Relaxed crystal structures

Mn2FeSn (Imm2), relaxed in r2SCAN:
{"group": "Imm2", "cell": {"a": 3.842, "b": 4.098, "c": 7.794}, "sites": [["Mn", "2a", 0, 0, 0], ["Mn", "2b", 0, 0.5, 0.2536], ["Fe", "2a", 0, 0, 0.5073], ["Sn", "2b", 0, 0.5, 0.7518]]}

Re2FeGe (I-4m2), relaxed in r2SCAN:
{"group": "I-4m2", "cell": {"a": 3.834, "c": 7.51}, "sites": [["Re", "2a", 0, 0, 0], ["Re", "2c", 0, 0.5, 0.25], ["Fe", "2b", 0, 0, 0.5], ["Ge", "2d", 0, 0.5, 0.75]]}

Re2FeSn (F-43m), relaxed in r2SCAN:
{"group": "F-43m", "cell": {"a": 6.25}, "sites": [["Re", "4a", 0, 0, 0], ["Re", "4c", 0.25, 0.25, 0.25], ["Fe", "4b", 0.5, 0.5, 0.5], ["Sn", "4d", 0.75, 0.75, 0.75]]}

Re3Fe (I4/mmm), relaxed in r2SCAN:
{"group": "I4/mmm", "cell": {"a": 3.839, "c": 7.578}, "sites": [["Fe", "2a", 0, 0, 0], ["Re", "2b", 0, 0, 0.5], ["Re", "4d", 0, 0.5, 0.25]]}

Re2FeSi (Imm2), relaxed in r2SCAN:
{"group": "Imm2", "cell": {"a": 2.963, "b": 4.16, "c": 8.366}, "sites": [["Re", "2a", 0, 0, 0], ["Re", "2b", 0, 0.5, 0.2335], ["Fe", "2a", 0, 0, 0.4753], ["Si", "2b", 0, 0.5, 0.7482]]}
